Trigonal HfZr2Ru3 from first principles

The starting structure is a guess, made by putting other elements into another crystal's structure, and relaxing or resizing it with learned potentials.

We optimised the atoms and lattice with plane-wave r2SCAN in our DFT code, keeping the symmetry. We then ran the hybrid HSE06 (our DFT code) on the result. For comparison we relaxed it with PBEsol (our DFT code) and the machine-learned potential PET-MAD-S 1.6.

Computing times, on virtual CPUs of a shared AMD EPYC server
Method | k-points | One run
r2SCAN (our DFT code) | 8×8×3 | 66 s on 1 CPU
r2SCAN (VASP) | 8×8×3 | not given
PBEsol (our DFT code) | 8×8×3 | 37 s on 1 CPU
r2SCAN+rVV10+SOC (our DFT code) | 8×8×3 | 48 s on 4 CPUs
HSE06 (our DFT code) | 8×8×3 | 60 s on 8 CPUs
HISS (our DFT code) | 8×8×3 | 60 s on 8 CPUs
PET-MAD-S 1.6 | n/a | under 1 s on 1 CPU
One run is the wall time to compute the 12-atom cell from scratch, at fixed geometry with those k-points, plus any analysis of its bands, orbitals and charges, which differs between methods.

HSE06 tends to make a metal's bands too wide and its moments too large, so a GGA is often nearer to measurement. The density of states is a broadened average over interpolated bands, and can be 20% or more from the value at the Fermi level itself.

Trigonal, P-3m1 (No. 164), with a = 4.592 Å, c = 11.264 Å
Zr 1a (0, 0, 0), 1b (0, 0, 1/2), 2d (2/3, 1/3, 0.3322)
Ru 2c (0, 0, 0.2487), 2d (1/3, 2/3, 0.4157), 2d (2/3, 1/3, 0.0830)
Hf 2d (1/3, 2/3, 0.1664)

Property | r2SCAN | HSE06 | PBEsol | PET-MAD-S 1.6
Formation energy (eV/atom) | −0.775 | n/a | −0.682 | −0.782
Volume per atom (Å³) | 17.14 | n/a | 16.75 | 17.35
Bulk modulus (GPa) | n/a | n/a | 203 | 130
Density of states within 0.4 eV of E_F (states/eV per atom) | 0.28 | 0.18 | 0.32 | n/a
Shear modulus (GPa) | n/a | n/a | 89 | 64
Debye temperature from elasticity (K) | n/a | n/a | 372 | 316
Highest phonon at Γ (cm⁻¹) | n/a | n/a | 217 | 195

It has no band gap in r2SCAN, and the states at the Fermi level are mainly Ru d and Zr d. It has none in HSE06 or HISS either.

At 0 K, PBEsol finds no imaginary vibration at the zone centre.